Relaxed structures from a DFT study of Ba on Ge's site in GeSi3 (P-4m2)

They can include metastable forms and reference structures, such as a clean host or a free molecule. Learned potentials proposed many of the starting structures, and made any amorphous part.

A periodic cell (BaGe23Si72), relaxed in r2SCAN:
96
Lattice="7.7711 0 -10.9852 3.8855 11.6566 -5.4926 7.7711 3.8855 10.9852" pbc="T T T"
Si 9.72 7.77 -12.399
Si 9.707 11.723 -12.391
Si 13.576 11.677 -12.402
Ge 11.657 7.77 -10.972
Ge 11.644 11.658 -10.987
Ge 7.738 3.869 -10.935
Si 7.824 9.679 -9.652
Si 7.731 1.889 -9.617
Si 7.764 5.823 -9.571
Si 11.649 5.824 -9.574
Si 11.668 9.718 -9.581
Si 15.54 13.584 -9.595
Si 5.844 1.994 -8.258
Si 9.643 1.972 -8.255
Si 9.723 9.712 -8.251
Si 9.707 5.819 -8.232
Si 13.609 9.722 -8.24
Si 6.664 11.726 -7.557
Si 5.827 3.903 -6.901
Si 9.739 3.882 -6.883
Si 5.852 7.774 -6.892
Si 9.719 7.774 -6.915
Si 13.592 7.78 -6.905
Si 9.808 11.656 -6.91
Si 13.636 11.668 -6.906
Ge 7.777 3.885 -5.51
Ge 11.665 3.894 -5.47
Ge 7.79 7.756 -5.494
Ge 11.647 7.779 -5.508
Ba 4.624 10.905 -5.537
Ge 7.894 11.678 -5.487
Ge 11.722 11.659 -5.483
Ge 15.557 11.657 -5.483
Si 3.874 1.928 -4.077
Si 7.774 1.95 -4.096
Si 3.883 5.737 -4.068
Si 7.772 5.812 -4.09
Si 11.651 5.852 -4.098
Si 7.771 9.695 -4.096
Si 11.659 9.712 -4.097
Si 15.529 9.71 -4.089
Si 11.645 13.603 -4.088
Si 15.502 13.625 -4.125
Si 3.809 8.906 -3.484
Si 9.717 1.957 -2.751
Si 9.713 5.834 -2.75
Si 17.474 9.711 -2.75
Si 5.835 1.947 -2.747
Si 5.836 5.818 -2.741
Si 13.558 5.832 -2.742
Si 5.871 9.661 -2.655
Si 9.718 9.723 -2.743
Si 13.59 9.714 -2.739
Si 13.586 13.608 -2.749
Si 17.363 13.643 -2.692
Si 1.904 3.926 -1.357
Si 5.831 3.881 -1.398
Si 9.705 3.895 -1.4
Si 13.617 3.937 -1.387
Si 9.715 7.772 -1.403
Si 13.605 7.774 -1.403
Si 9.701 11.668 -1.407
Si 13.601 11.662 -1.41
Si 5.865 7.719 -1.338
Ge 3.881 3.891 -0.007
Ge 7.768 3.884 0.002
Ge 11.661 3.918 -0.03
Ge 7.81 7.745 0.046
Ge 11.661 7.777 -0.004
Ge 15.551 11.607 -0.017
Ge 7.75 11.65 -0.02
Ge 11.654 11.667 -0.007
Si 3.846 1.966 1.416
Si 7.781 5.805 1.429
Si 11.658 5.836 1.406
Si 7.775 9.718 1.401
Si 11.648 9.724 1.393
Si 11.626 13.615 1.396
Si 13.645 13.546 2.637
Si 5.809 1.949 2.739
Si 5.826 5.831 2.75
Si 9.717 9.73 2.748
Si 13.587 9.722 2.739
Si 9.724 5.835 2.754
Si 9.683 13.668 2.755
Si 5.82 3.889 4.091
Si 9.716 3.893 4.085
Si 9.711 7.781 4.089
Si 9.695 11.691 4.067
Ge 7.773 3.894 5.482
Ge 11.654 3.883 5.482
Ge 11.669 7.735 5.468
Ge 7.761 7.778 5.482
Ge 11.637 11.528 5.47
Si 7.714 5.838 6.879
Si 9.66 5.954 8.192

A periodic cell (BaGe23Si72, charge -1, atomic moments summing to 0.4 μB), relaxed in r2SCAN:
96
Lattice="7.7711 0 -10.9852 3.8855 11.6566 -5.4926 7.7711 3.8855 10.9852" pbc="T T T"
Si 9.721 7.78 -12.419
Si 9.707 11.713 -12.399
Si 13.579 11.683 -12.403
Ge 7.792 7.724 -11.012
Ge 11.646 7.771 -10.973
Ge 11.643 11.655 -10.987
Ge 7.746 3.873 -10.937
Si 7.739 1.891 -9.618
Si 7.759 5.829 -9.577
Si 11.645 5.824 -9.573
Si 7.807 9.675 -9.647
Si 11.659 9.715 -9.573
Si 15.536 13.585 -9.593
Si 5.853 1.99 -8.253
Si 9.644 1.984 -8.244
Si 9.701 5.822 -8.232
Si 9.707 9.716 -8.249
Si 13.607 9.724 -8.24
Si 6.778 11.697 -7.593
Si 5.818 3.901 -6.902
Si 9.731 3.891 -6.874
Si 5.847 7.768 -6.903
Si 9.714 7.778 -6.913
Si 13.595 7.781 -6.901
Si 9.774 11.659 -6.904
Si 13.637 11.668 -6.899
Ge 7.766 3.886 -5.503
Ge 11.662 3.898 -5.468
Ge 7.783 7.762 -5.492
Ge 11.645 7.781 -5.506
Ba 4.619 10.887 -5.526
Ge 7.883 11.677 -5.452
Ge 11.71 11.661 -5.491
Ge 15.563 11.658 -5.482
Si 3.861 1.922 -4.083
Si 7.764 1.947 -4.091
Si 3.878 5.747 -4.085
Si 7.763 5.818 -4.086
Si 11.649 5.855 -4.093
Si 7.783 9.698 -4.079
Si 11.665 9.715 -4.095
Si 15.537 9.707 -4.087
Si 11.647 13.599 -4.085
Si 15.514 13.627 -4.118
Si 3.846 8.771 -3.405
Si 5.819 1.946 -2.75
Si 9.712 1.955 -2.749
Si 5.822 5.827 -2.743
Si 9.706 5.835 -2.749
Si 13.558 5.83 -2.741
Si 5.885 9.673 -2.657
Si 9.726 9.716 -2.737
Si 13.596 9.713 -2.739
Si 13.59 13.605 -2.747
Si 17.402 13.647 -2.72
Si 1.903 3.912 -1.369
Si 5.825 3.885 -1.405
Si 9.697 3.895 -1.397
Si 13.615 3.936 -1.382
Si 9.715 7.769 -1.393
Si 13.608 7.773 -1.4
Si 9.701 11.664 -1.404
Si 13.604 11.659 -1.406
Si 5.851 7.735 -1.346
Ge 3.876 3.888 -0.008
Ge 7.757 3.883 0.004
Ge 11.654 3.913 -0.029
Ge 7.797 7.74 0.045
Ge 11.663 7.771 0.001
Ge 7.747 11.651 -0.016
Ge 11.654 11.666 -0.006
Ge 15.544 15.535 -0.01
Si 3.848 1.97 1.432
Si 7.782 5.804 1.434
Si 11.662 5.832 1.413
Si 7.774 9.714 1.4
Si 11.652 9.721 1.397
Si 11.626 13.609 1.405
Si 13.64 13.54 2.646
Si 5.813 1.951 2.748
Si 9.714 9.73 2.746
Si 13.594 9.716 2.741
Si 5.824 5.83 2.751
Si 9.724 5.83 2.759
Si 9.677 13.668 2.755
Si 5.826 3.892 4.1
Si 9.721 3.888 4.089
Si 9.717 7.781 4.087
Si 9.703 11.691 4.065
Ge 7.778 3.894 5.494
Ge 11.668 7.726 5.473
Ge 7.768 7.773 5.484
Ge 11.645 11.529 5.458
Si 7.724 5.839 6.895
Si 9.668 5.915 8.212
Si 9.709 9.709 8.236

A periodic cell (BaGe11Si36, charge -2), relaxed in r2SCAN:
48
Lattice="-3.8855 -7.7711 -5.4926 3.8855 -7.7711 5.4926 -7.7711 3.8855 5.4926" pbc="T T T"
Si -5.751 -5.727 -2.736
Si -1.94 -11.637 -1.464
Si -1.89 -7.712 -1.461
Si -5.786 -7.673 -1.412
Si -1.927 -3.883 -1.428
Si -5.819 -3.817 -1.389
Ba -0.658 -0.789 -0.116
Ge -0.021 -11.802 -0.031
Ge -3.841 -11.627 0.004
Ge -7.73 -7.712 -0.007
Ge -3.812 -7.724 -0.031
Ge -7.763 -3.802 -0.019
Ge -3.852 -3.849 -0.004
Si -0.006 -9.826 1.295
Si 0.03 -13.711 1.377
Si -3.827 -9.66 1.371
Si 0.056 -5.918 1.38
Si -7.74 -5.752 1.374
Si -3.835 -5.796 1.391
Si -7.765 -1.882 1.401
Si -3.876 -1.914 1.415
Si 0.011 -2.975 2.129
Si -1.888 -9.692 2.728
Si -5.744 -9.646 2.711
Si -9.651 -5.785 2.746
Si -5.795 -5.782 2.735
Si -1.878 -5.799 2.738
Si -9.717 -1.894 2.715
Si -5.818 -1.867 2.747
Si -1.979 -1.895 2.829
Si 0.899 -7.743 3.293
Si -5.821 -11.514 4.084
Si -5.835 -7.73 4.08
Si -1.926 -7.741 4.063
Si -1.903 -3.868 4.092
Si -5.789 -3.832 4.06
Si -5.779 0.101 4.051
Ge -7.743 -0.106 5.424
Ge -3.887 -7.721 5.476
Ge -0.039 -7.73 5.53
Ge -7.73 -3.954 5.451
Ge -3.858 -3.866 5.502
Si -3.864 -5.794 6.911
Si 0.055 -5.776 6.917
Si -3.82 -1.901 6.869
Si -5.884 -5.901 8.135
Si -1.88 -5.695 8.239
Si -5.769 -1.876 8.167

A periodic cell (BaGe23Si72, charge -2), relaxed in r2SCAN:
96
Lattice="7.7711 0 -10.9852 3.8855 11.6566 -5.4926 7.7711 3.8855 10.9852" pbc="T T T"
Si 9.71 7.719 -12.355
Si 9.714 11.674 -12.402
Si 13.585 11.655 -12.439
Ge 7.764 7.715 -10.966
Ge 11.672 7.754 -10.973
Ge 7.78 11.619 -10.99
Ge 11.663 11.631 -11.004
Ge 7.786 3.853 -10.941
Si 7.81 1.868 -9.625
Si 7.763 5.799 -9.567
Si 11.662 5.807 -9.576
Si 7.776 9.671 -9.609
Si 11.662 9.699 -9.578
Si 15.518 13.557 -9.639
Si 9.707 9.711 -8.255
Si 13.604 13.581 -8.252
Si 5.904 1.972 -8.247
Si 9.693 1.964 -8.25
Si 5.832 5.806 -8.227
Si 9.712 5.826 -8.239
Si 13.614 9.689 -8.246
Si 5.879 9.76 -8.235
Si 5.815 3.873 -6.877
Si 9.733 3.886 -6.9
Si 5.85 7.781 -6.931
Si 9.704 7.777 -6.916
Si 13.595 7.752 -6.9
Si 9.732 11.648 -6.9
Si 13.604 11.638 -6.91
Si 5.795 11.678 -6.868
Ge 3.888 3.829 -5.484
Ge 7.783 3.874 -5.499
Ge 11.669 3.881 -5.502
Ge 11.637 7.739 -5.515
Ge 7.772 7.756 -5.496
Ge 11.671 11.628 -5.495
Ge 15.542 11.628 -5.495
Ge 7.772 11.657 -5.537
Ba 18.676 14.749 -5.506
Si 3.898 1.901 -4.105
Si 7.774 1.918 -4.101
Si 3.885 5.762 -4.083
Si 7.78 5.811 -4.085
Si 11.693 5.804 -4.068
Si 7.794 9.722 -4.123
Si 11.664 9.678 -4.102
Si 15.55 9.683 -4.083
Si 11.645 13.573 -4.096
Si 15.521 13.565 -4.069
Si 3.891 8.637 -3.353
Si 5.834 1.928 -2.757
Si 13.653 5.869 -2.755
Si 5.876 9.719 -2.765
Si 9.723 9.693 -2.757
Si 9.706 13.571 -2.753
Si 1.99 1.904 -2.748
Si 1.947 5.801 -2.739
Si 5.833 5.813 -2.748
Si 9.728 5.817 -2.75
Si 13.602 9.691 -2.746
Si 13.577 13.577 -2.735
Si 17.419 13.552 -2.659
Si 12.553 3.892 -2.151
Si 1.922 3.855 -1.41
Si 5.8 3.869 -1.41
Si 9.677 3.87 -1.413
Si 5.827 7.772 -1.425
Si 9.702 7.753 -1.402
Si 13.632 7.767 -1.376
Si 9.704 11.629 -1.409
Si 13.599 11.629 -1.398
Ge 3.863 3.866 -0.003
Ge 7.729 3.855 -0.009
Ge 7.764 7.712 0.011
Ge 11.658 7.745 -0.012
Ge 7.734 11.611 -0.048
Ge 11.652 11.638 -0.002
Ge 11.553 3.884 0.053
Si 3.875 1.917 1.401
Si 7.787 5.781 1.412
Si 11.69 5.832 1.442
Si 7.771 9.679 1.375
Si 11.668 9.688 1.398
Si 11.695 13.582 1.409
Si 9.684 13.516 2.649
Si 5.841 5.809 2.743
Si 9.711 9.676 2.72
Si 9.724 5.803 2.754
Si 5.832 3.863 4.075
Si 9.72 3.865 4.096
Si 9.722 7.747 4.088
Si 9.702 11.614 4.059
Ge 11.668 11.52 5.434
Ge 7.768 3.869 5.493
Ge 7.774 7.749 5.484
Si 7.817 5.815 6.9

A periodic cell (BaGe11Si36, charge -2), relaxed in r2SCAN:
48
Lattice="-3.8855 -7.7711 -5.4926 3.8855 -7.7711 5.4926 -7.7711 3.8855 5.4926" pbc="T T T"
Si -5.836 -5.895 -2.643
Si -1.921 -11.699 -1.438
Si -5.781 -7.878 -1.386
Si -1.886 -7.824 -1.409
Si -5.802 -3.938 -1.355
Si -1.917 -3.898 -1.394
Ge -3.823 -7.822 0.011
Ge -7.756 -3.929 0.027
Ge -3.845 -3.935 0.038
Si -0.004 -5.757 1.325
Si -3.83 -9.776 1.399
Si 0.057 -9.7 1.407
Si -7.739 -5.883 1.416
Si -3.84 -5.88 1.424
Si -7.761 -1.992 1.416
Si 0.065 -1.874 1.419
Si -3.831 -2.012 1.459
Si 0.022 -12.556 2.155
Si -5.79 -5.901 2.748
Si -5.757 -9.834 2.757
Si -1.882 -9.812 2.755
Si -9.681 -5.889 2.757
Si -1.889 -5.899 2.762
Si -1.852 -2.051 2.778
Si -9.65 -1.97 2.804
Si -5.804 -1.997 2.755
Si 0.881 -7.818 3.287
Si -5.819 -11.765 4.118
Si -5.801 -7.861 4.06
Si -1.933 -7.857 4.078
Si -1.923 -3.979 4.11
Si -5.799 -3.944 4.072
Si -5.803 -0.047 4.087
Ge -7.746 -7.702 5.421
Ba 3.171 -7.023 5.439
Ge -0.044 -7.869 5.534
Ge -3.884 -7.834 5.488
Ge -3.866 -3.957 5.504
Ge 0.044 -3.953 5.497
Ge -7.719 -3.855 5.495
Ge -3.855 -0.056 5.503
Ge -7.749 0.111 5.497
Si -3.832 -5.894 6.89
Si 0.043 -5.901 6.9
Si -3.842 -2.006 6.901
Si -5.854 -1.906 8.134
Si -5.771 -5.901 8.205
Si -1.874 -5.881 8.236

A periodic cell (BaGe23Si72, charge -2), relaxed in r2SCAN:
96
Lattice="7.7711 0 -10.9852 3.8855 11.6566 -5.4926 7.7711 3.8855 10.9852" pbc="T T T"
Si 9.796 9.674 -13.743
Si 9.703 7.772 -12.376
Si 9.729 11.631 -12.406
Si 13.606 11.61 -12.423
Ge 7.779 7.818 -10.98
Ge 11.668 7.775 -10.995
Ge 11.674 11.67 -11.002
Si 11.663 5.841 -9.581
Si 7.779 5.882 -9.577
Si 11.674 9.723 -9.598
Si 7.783 9.751 -9.607
Si 15.585 13.617 -9.585
Si 7.794 3.004 -8.843
Si 9.722 9.739 -8.269
Si 13.622 9.726 -8.254
Si 9.772 1.902 -8.242
Si 5.773 1.985 -8.151
Si 5.844 5.849 -8.234
Si 9.723 5.833 -8.241
Si 5.88 9.753 -8.239
Si 5.836 3.932 -6.863
Si 9.725 3.863 -6.924
Si 5.829 7.797 -6.908
Si 9.708 7.799 -6.935
Si 13.602 7.789 -6.905
Si 5.788 11.633 -6.866
Si 9.732 11.664 -6.902
Si 13.621 11.667 -6.908
Ge 3.908 0.032 -5.504
Ge 3.892 3.936 -5.473
Ge 7.8 3.893 -5.479
Ge 11.67 3.908 -5.502
Ge 3.916 7.803 -5.459
Ge 7.778 7.781 -5.506
Ge 11.636 7.811 -5.54
Ge 7.769 11.646 -5.54
Ge 11.679 11.682 -5.508
Ge 15.565 11.668 -5.503
Si 7.789 1.946 -4.082
Si 3.902 1.981 -4.117
Si 7.783 5.841 -4.085
Si 3.887 5.857 -4.08
Si 11.649 5.869 -4.138
Si 7.773 9.723 -4.099
Si 11.66 9.734 -4.115
Si 15.56 9.724 -4.094
Si 3.933 9.776 -4.133
Si 11.67 13.619 -4.1
Si 15.585 13.583 -4.057
Si 5.833 1.95 -2.756
Si 9.745 1.95 -2.759
Si 9.733 5.845 -2.753
Si 13.58 5.912 -2.837
Si 5.816 9.673 -2.768
Si 9.722 9.726 -2.761
Si 13.605 9.747 -2.769
Si 13.614 13.613 -2.753
Si 2.001 1.885 -2.747
Si 1.954 5.838 -2.738
Si 5.833 5.833 -2.743
Si 12.558 3.883 -2.15
Si 1.96 3.863 -1.442
Si 5.802 3.888 -1.408
Si 9.693 3.894 -1.419
Si 5.856 7.769 -1.396
Si 9.716 7.785 -1.411
Si 13.589 7.809 -1.428
Si 9.715 11.661 -1.413
Si 13.609 11.677 -1.406
Ge 15.555 7.895 -0.057
Ge 3.87 3.891 0.002
Ge 7.739 3.898 -0.016
Ba 14.806 4.653 -0.002
Ge 7.788 7.772 0.015
Ge 11.656 7.794 0.001
Ge 7.759 11.671 -0.028
Ge 11.662 11.67 -0.008
Ge 11.564 3.881 0.056
Si 3.909 1.92 1.371
Si 7.776 5.828 1.405
Si 11.643 5.855 1.425
Si 7.792 9.733 1.386
Si 11.672 9.736 1.412
Si 11.707 13.605 1.408
Si 5.841 1.948 2.735
Si 5.836 5.841 2.746
Si 9.724 9.729 2.747
Si 9.763 13.559 2.727
Si 9.706 5.841 2.764
Si 5.836 3.893 4.08
Si 9.731 3.895 4.091
Si 9.725 7.792 4.098
Si 9.76 11.658 4.107
Ge 7.778 3.889 5.488
Ge 7.776 7.778 5.49
Si 7.815 5.832 6.899

A periodic cell (BaGe11Si36, charge -2), relaxed in r2SCAN:
48
Lattice="-3.8855 -7.7711 -5.4926 3.8855 -7.7711 5.4926 -7.7711 3.8855 5.4926" pbc="T T T"
Si -5.859 -5.805 -2.662
Si -2.001 -11.643 -1.544
Si -1.999 -3.859 -1.484
Si -5.804 -7.771 -1.389
Si -1.86 -7.74 -1.412
Si -5.836 -3.849 -1.4
Ge -3.848 -11.663 -0.035
Ge -3.818 -7.764 -0.026
Ge -3.878 -3.887 0
Ge -7.789 -3.843 -0.043
Ba -0.643 -0.01 0.472
Si 0.047 -5.696 1.247
Si 0.051 -9.851 1.253
Si -7.713 -5.79 1.347
Si -3.813 -9.721 1.352
Si -3.829 -5.828 1.393
Si -7.74 -1.92 1.355
Si -3.857 -1.946 1.406
Si 0.045 -12.664 2.038
Si 0.075 -2.872 2.075
Si -1.844 -9.752 2.675
Si -5.748 -9.723 2.685
Si -5.786 -5.821 2.718
Si -1.843 -5.824 2.689
Si -5.806 -1.916 2.721
Si -9.585 -5.763 2.75
Si -1.973 -1.985 2.843
Si -9.605 -1.937 2.766
Si 0.999 -7.765 3.337
Si -5.812 -7.79 4.018
Si -1.887 -7.787 3.998
Si -5.808 -3.871 4.039
Si -5.798 0.057 4.019
Si -5.879 -11.622 4.056
Si -1.942 -3.939 4.106
Ge -7.808 -7.92 5.315
Ge -7.794 0.167 5.346
Ge -3.868 -7.765 5.413
Ge -0.046 -7.78 5.508
Ge -7.699 -3.882 5.496
Ge -3.89 -3.914 5.489
Ge -3.888 0.006 5.481
Si -3.859 -5.853 6.867
Si 0.041 -5.814 6.872
Si -3.838 -1.951 6.861
Si -5.828 -5.88 8.128
Si -5.816 -1.881 8.109
Si -1.889 -5.772 8.192

A periodic cell (BaGe11Si36), relaxed in r2SCAN:
48
Lattice="-3.8855 -7.7711 -5.4926 3.8855 -7.7711 5.4926 -7.7711 3.8855 5.4926" pbc="T T T"
Si -3.86 -6.011 -3.838
Si -1.891 -9.712 -2.617
Si -5.813 -5.806 -2.602
Si -1.883 -5.783 -2.621
Si -1.925 -11.713 -1.359
Si -5.796 -7.747 -1.283
Si -1.875 -7.741 -1.338
Si -5.838 -3.858 -1.266
Si -1.935 -3.82 -1.297
Ge -0.005 -11.908 0.044
Ge -3.843 -11.677 0.055
Ge -7.757 -7.741 0.062
Ge -3.804 -7.748 0.052
Ge -7.788 -3.89 0.146
Ge -3.867 -3.884 0.101
Ge 0.006 -3.746 0.089
Si -0.005 -9.86 1.391
Si -3.795 -9.719 1.431
Si 0.001 -5.867 1.466
Si -7.766 -5.844 1.505
Si -3.848 -5.839 1.48
Si -3.837 -1.952 1.491
Si -7.764 -1.931 1.494
Si 0.019 -1.872 1.644
Si -5.746 -9.644 2.706
Si -1.885 -9.735 2.822
Si -5.809 -5.85 2.819
Si -1.917 -5.843 2.836
Si -5.805 -1.928 2.813
Si -1.941 -1.923 2.894
Si 0.91 -7.779 3.296
Si -4.769 -11.678 3.397
Si -5.805 -3.889 4.117
Si -5.813 -7.809 4.16
Si -1.839 -7.794 4.158
Si -1.906 -3.905 4.167
Si -5.821 0.017 4.16
Ge -3.835 -7.837 5.503
Ge -7.722 -3.945 5.537
Ge -3.866 -3.911 5.529
Ge 0.128 -7.813 5.561
Si -3.853 -5.889 6.883
Si 0.102 -5.848 6.931
Si -3.843 -1.94 6.89
Si -5.848 -5.932 8.153
Si -1.862 -5.931 8.174
Si -5.81 -1.858 8.171
Ba -3.885 -3.921 9.93

A periodic cell (BaGe11Si36), relaxed in r2SCAN:
48
Lattice="-3.8855 -7.7711 -5.4926 3.8855 -7.7711 5.4926 -7.7711 3.8855 5.4926" pbc="T T T"
Si -5.875 -5.754 -2.651
Si -1.948 -11.663 -1.428
Si -5.746 -7.777 -1.435
Si -1.873 -7.771 -1.412
Si -1.846 -3.853 -1.331
Si -5.86 -3.825 -1.332
Ge -3.857 -11.668 -0.009
Ge -7.706 -7.787 -0.042
Ge -3.806 -7.781 -0.026
Ge -7.821 -3.881 0.026
Ge -3.845 -3.881 -0.016
Si 0.048 -9.979 1.388
Si -3.811 -9.724 1.361
Si -7.709 -5.853 1.373
Si -3.825 -5.832 1.362
Si -3.841 -1.954 1.378
Si -7.777 -1.942 1.411
Si 0.085 -6.092 1.53
Si 0.121 -2.275 1.514
Si 0.017 -12.608 2.029
Si -5.723 -9.779 2.706
Si -1.895 -9.736 2.729
Si -5.762 -5.847 2.697
Si -5.796 -1.958 2.707
Si -1.88 -1.971 2.735
Si -9.611 -5.846 2.766
Si -1.919 -5.84 2.756
Si -9.65 -1.896 2.819
Si 1.026 -7.734 3.316
Si -5.771 -7.817 3.987
Si -5.784 -3.907 4.035
Si -5.887 -11.67 4.116
Si -2.046 -7.79 4.07
Si -1.911 -3.904 4.087
Si -5.771 -0.041 4.054
Ge -7.73 -7.897 5.298
Ge -3.94 -7.791 5.497
Ge -0.133 -7.772 5.469
Ge -7.689 -4.045 5.474
Ge -3.86 -3.903 5.464
Ge -7.669 -0.142 5.51
Ba 3.071 -7.348 5.75
Si -3.769 -1.956 6.844
Si -3.842 -5.839 6.869
Si -0.005 -5.833 6.895
Si -5.772 -5.879 8.186
Si -5.677 -1.867 8.188
Si -1.927 -5.82 8.258

A periodic cell (BaGe11Si36, charge +2), relaxed in r2SCAN:
48
Lattice="-3.8855 -7.7711 -5.4926 3.8855 -7.7711 5.4926 -7.7711 3.8855 5.4926" pbc="T T T"
Si -3.875 -5.9 -3.831
Si -1.908 -9.675 -2.661
Si -1.881 -5.765 -2.644
Si -5.794 -5.75 -2.567
Si -1.933 -11.656 -1.379
Si -1.894 -7.716 -1.358
Si -5.818 -7.717 -1.3
Si -5.75 -3.794 -1.267
Si -1.943 -3.791 -1.317
Ge -0.011 -11.839 0.025
Ge -3.857 -11.535 -0.004
Ge -7.776 -7.743 0.035
Ge -3.827 -7.612 0.006
Ge -7.74 -3.899 0.041
Ge -3.837 -3.75 0.113
Ge -0.009 -3.738 0.068
Si -3.772 -9.566 1.334
Si -0.047 -9.799 1.4
Si -7.795 -5.834 1.444
Si -7.797 -1.922 1.425
Si -0.037 -5.877 1.478
Si -3.885 -5.738 1.467
Si -3.872 -1.81 1.497
Si 0.003 -1.869 1.599
Si -5.713 -9.724 2.6
Si 1.881 -9.742 2.691
Si -1.934 -9.677 2.809
Si -5.853 -5.885 2.771
Si -1.963 -5.792 2.822
Si -5.854 -1.99 2.77
Si -1.956 -1.873 2.856
Si -4.944 -11.837 3.389
Si 0.896 -7.658 3.357
Si -5.853 -7.877 4.101
Si -5.833 -3.941 4.094
Si -1.927 -3.852 4.134
Si -1.968 -7.72 4.165
Si -5.855 -0.091 4.166
Ge -3.936 -7.813 5.484
Ge -7.745 -3.918 5.518
Ge -3.887 -3.895 5.477
Ge -0.046 -7.593 5.605
Si -3.956 -5.855 6.846
Si -3.852 -1.952 6.85
Si 0.03 -5.527 7.109
Si -5.815 -1.794 8.125
Si -2.056 -6.044 8.213
Ba -3.948 -3.766 9.956

A periodic cell (BaGe11Si36, charge -1, atomic moments summing to 0.4 μB), relaxed in r2SCAN:
48
Lattice="-3.8855 -7.7711 -5.4926 3.8855 -7.7711 5.4926 -7.7711 3.8855 5.4926" pbc="T T T"
Ba -3.815 -7.751 -4.478
Si -5.896 -5.812 -2.692
Si -2.006 -11.679 -1.484
Si -5.815 -7.777 -1.399
Si -1.9 -7.71 -1.432
Si -5.791 -3.835 -1.441
Si -1.945 -3.77 -1.406
Ge -7.815 -3.835 -0.092
Ge -3.843 -7.748 -0.031
Ge -3.865 -3.867 0.009
Si 0.011 -9.733 1.274
Si -7.74 -5.778 1.323
Si 0.015 -5.724 1.3
Si -7.766 -1.909 1.336
Si -3.861 -9.693 1.353
Si -3.862 -5.815 1.387
Si -3.843 -1.902 1.357
Si 0.001 -12.547 2.128
Si 0.103 -2.944 2.146
Si -5.807 -9.689 2.658
Si -1.9 -9.699 2.671
Si -5.818 -5.803 2.705
Si -1.901 -5.815 2.702
Si -5.807 -1.9 2.682
Si -9.56 -5.801 2.811
Si -1.972 -1.999 2.826
Si -9.601 -1.828 2.817
Si -5.885 -11.623 3.962
Si -5.823 -7.769 4.018
Si -1.895 -7.768 4.022
Si 2.102 -7.754 3.976
Si -5.815 -3.849 4.021
Si -5.801 0.06 3.998
Si -1.98 -3.936 4.129
Ge -7.795 -7.849 5.386
Ge -3.869 -7.755 5.413
Ge 0.108 -7.771 5.371
Ge -7.735 0.154 5.404
Ge -3.927 -3.901 5.499
Ge -0.002 -3.879 5.482
Ge -7.729 -3.836 5.453
Ge -3.903 0.019 5.457
Si 0.029 -5.851 6.816
Si -3.892 -1.921 6.845
Si -3.896 -5.855 6.856
Si -1.907 -5.792 8.146
Si -5.858 -5.794 8.154
Si -5.844 -1.944 8.165

A periodic cell (BaGe23Si72, charge -1, atomic moments summing to 0.5 μB), relaxed in r2SCAN:
96
Lattice="7.7711 0 -10.9852 3.8855 11.6566 -5.4926 7.7711 3.8855 10.9852" pbc="T T T"
Ba 11.599 11.648 -15.467
Si 9.704 11.66 -12.365
Si 13.596 11.66 -12.377
Si 9.678 7.726 -12.337
Ge 11.652 7.768 -10.976
Ge 11.655 11.662 -10.971
Ge 7.745 7.773 -10.944
Si 7.761 5.802 -9.588
Si 11.658 5.833 -9.571
Si 7.769 9.725 -9.584
Si 11.659 9.715 -9.573
Si 15.542 13.601 -9.594
Si 7.772 2.926 -8.924
Si 5.847 9.757 -8.259
Si 9.792 1.988 -8.17
Si 9.708 5.833 -8.247
Si 9.709 9.729 -8.249
Si 13.607 9.718 -8.238
Si 9.736 3.929 -6.855
Si 5.856 7.803 -6.944
Si 9.704 7.787 -6.916
Si 13.594 7.776 -6.897
Si 5.725 11.655 -6.896
Si 9.725 11.664 -6.891
Si 13.611 11.664 -6.891
Si 5.793 3.935 -6.841
Ge 7.732 11.658 -5.568
Ge 7.771 3.892 -5.48
Ge 11.673 3.916 -5.456
Ge 7.769 7.767 -5.499
Ge 11.639 7.786 -5.512
Ge 11.665 11.667 -5.499
Ge 15.555 11.653 -5.49
Ge 3.863 3.897 -5.445
Si 3.881 1.951 -4.085
Si 7.772 1.956 -4.074
Si 7.775 5.836 -4.074
Si 3.876 5.869 -4.094
Si 11.661 5.872 -4.086
Si 7.786 9.736 -4.125
Si 11.658 9.726 -4.098
Si 15.545 9.71 -4.088
Si 11.655 13.609 -4.09
Si 15.537 13.622 -4.118
Si 3.892 8.734 -3.413
Si 1.955 1.894 -2.764
Si 1.946 5.825 -2.751
Si 5.821 5.826 -2.752
Si 13.589 5.816 -2.767
Si 9.713 9.715 -2.756
Si 13.597 9.718 -2.751
Si 13.603 13.606 -2.755
Si 5.823 1.939 -2.746
Si 9.723 1.945 -2.745
Si 9.719 5.835 -2.741
Si 5.915 9.682 -2.686
Si 17.403 13.548 -2.668
Si 1.966 3.857 -1.453
Si 13.662 3.897 -1.452
Si 5.816 3.888 -1.407
Si 9.702 3.892 -1.396
Si 5.841 7.742 -1.371
Si 9.708 7.778 -1.396
Si 13.576 7.762 -1.433
Si 9.709 11.66 -1.414
Si 13.605 11.668 -1.407
Ge 11.691 3.888 -0.072
Ge 15.548 7.795 -0.099
Ge 3.873 3.891 -0.004
Ge 7.757 3.888 -0.007
Ge 7.783 7.746 0.035
Ge 11.657 7.785 -0.002
Ge 7.773 11.651 -0.005
Ge 11.653 11.667 -0.015
Si 3.891 1.93 1.373
Si 7.785 5.813 1.429
Si 11.655 5.822 1.376
Si 7.777 9.71 1.408
Si 11.655 9.734 1.4
Si 11.66 13.602 1.4
Si 5.819 1.945 2.736
Si 9.717 9.72 2.749
Si 13.595 9.712 2.742
Si 9.698 13.63 2.717
Si 5.832 5.823 2.753
Si 9.732 5.821 2.754
Si 13.522 5.882 2.826
Si 5.823 3.886 4.095
Si 9.718 3.886 4.095
Si 9.721 7.777 4.094
Si 9.697 11.69 4.057
Ge 11.663 11.645 5.399
Ge 7.769 3.887 5.49
Ge 11.644 3.889 5.507
Ge 7.77 7.769 5.482
Si 7.773 5.838 6.892
